Relaxed crystal structures

CoRu4Si (P4/mmm), relaxed in r2SCAN:
{"group": "P4/mmm", "cell": {"a": 2.803, "c": 9.842}, "sites": [["Ru", "2g", 0, 0, 0.3525], ["Ru", "2h", 0.5, 0.5, 0.1666], ["Co", "1a", 0, 0, 0], ["Si", "1d", 0.5, 0.5, 0.5]]}

Fe4CoGe (P4/mmm), relaxed in r2SCAN:
{"group": "P4/mmm", "cell": {"a": 2.985, "c": 8.067}, "sites": [["Fe", "2g", 0, 0, 0.3359], ["Fe", "2h", 0.5, 0.5, 0.1672], ["Co", "1a", 0, 0, 0], ["Ge", "1d", 0.5, 0.5, 0.5]]}

Fe4RhGe (P4/mmm), relaxed in r2SCAN:
{"group": "P4/mmm", "cell": {"a": 2.962, "c": 8.47}, "sites": [["Fe", "2g", 0, 0, 0.3378], ["Fe", "2h", 0.5, 0.5, 0.1792], ["Rh", "1a", 0, 0, 0], ["Ge", "1d", 0.5, 0.5, 0.5]]}

Fe4RhSi (P4/mmm), relaxed in r2SCAN:
{"group": "P4/mmm", "cell": {"a": 2.907, "c": 8.427}, "sites": [["Fe", "2g", 0, 0, 0.3437], ["Fe", "2h", 0.5, 0.5, 0.1835], ["Rh", "1a", 0, 0, 0], ["Si", "1d", 0.5, 0.5, 0.5]]}

Fe4RhSn (P4/mmm), relaxed in r2SCAN:
{"group": "P4/mmm", "cell": {"a": 3.037, "c": 8.79}, "sites": [["Fe", "2g", 0, 0, 0.3166], ["Fe", "2h", 0.5, 0.5, 0.1686], ["Rh", "1a", 0, 0, 0], ["Sn", "1d", 0.5, 0.5, 0.5]]}
